Relaxed structures from a DFT study of the gas-phase reaction Ru(EtCp)(dmpd) + C6H5OH → Ru(OC6H5)(dmpd) + EtCpH; second reactant: a molecular model of a phenolic hydroxyl, surface modeled: an oxidised carbon mask, or a resist, EtCpH: 1-ethylcyclopentadiene, dmpd: 2,4-dimethylpentadienyl

They can include metastable forms and fragments. Learned potentials proposed many of the starting structures.

A free molecule (13 C, 16 H, 1 O and 1 Ru atoms, singlet), relaxed in ωB97X-D3(BJ):
31
pbc="F F F"
Ru -0.867 0.32 -0.451
C -1.543 -1.313 0.599
H -1.861 -1.13 1.634
H -0.909 -2.199 0.506
C -2.536 -0.992 -0.398
C -3.934 -0.592 0.015
H -3.914 -0.066 0.982
H -4.416 0.062 -0.727
H -4.562 -1.489 0.144
C -2.168 -0.847 -1.765
H -2.944 -0.452 -2.428
C -0.829 -0.761 -2.256
C 0.289 -1.083 -1.405
H 1.264 -0.735 -1.771
H 0.353 -2.041 -0.882
C -0.605 -0.139 -3.616
H 0.304 0.481 -3.61
H -0.46 -0.928 -4.372
H -1.453 0.488 -3.93
O 0.281 1.473 0.52
C 1.41 1.276 1.24
C 2.2 2.387 1.573
H 1.879 3.377 1.238
C 3.367 2.218 2.316
H 3.976 3.092 2.569
C 3.764 0.947 2.739
H 4.68 0.818 3.322
C 2.975 -0.158 2.41
H 3.273 -1.159 2.736
C 1.806 0 1.665
H 1.18 -0.856 1.402
